Relaxed crystal structures

TiMnFe4 (P-3m1), relaxed in r2SCAN:
{"group": "P-3m1", "cell": {"a": 4.145, "c": 5.097}, "sites": [["Ti", "1a", 0, 0, 0], ["Mn", "1b", 0, 0, 0.5], ["Fe", "2d", "1/3", "2/3", 0.1863], ["Fe", "2d", "1/3", "2/3", 0.6773]]}

MnFe4Ga (P-3m1), relaxed in r2SCAN:
{"group": "P-3m1", "cell": {"a": 4.105, "c": 5.037}, "sites": [["Ga", "1a", 0, 0, 0], ["Mn", "1b", 0, 0, 0.5], ["Fe", "2d", "1/3", "2/3", 0.1878], ["Fe", "2d", "1/3", "2/3", 0.6819]]}

Zr4MnCu (I422), no spin, relaxed in r2SCAN:
{"group": "I422", "cell": {"a": 6.403, "c": 5.574}, "sites": [["Mn", "2a", 0, 0, 0], ["Cu", "2b", 0, 0, 0.5], ["Zr", "8j", 0.3275, 0.8275, 0.25]]}
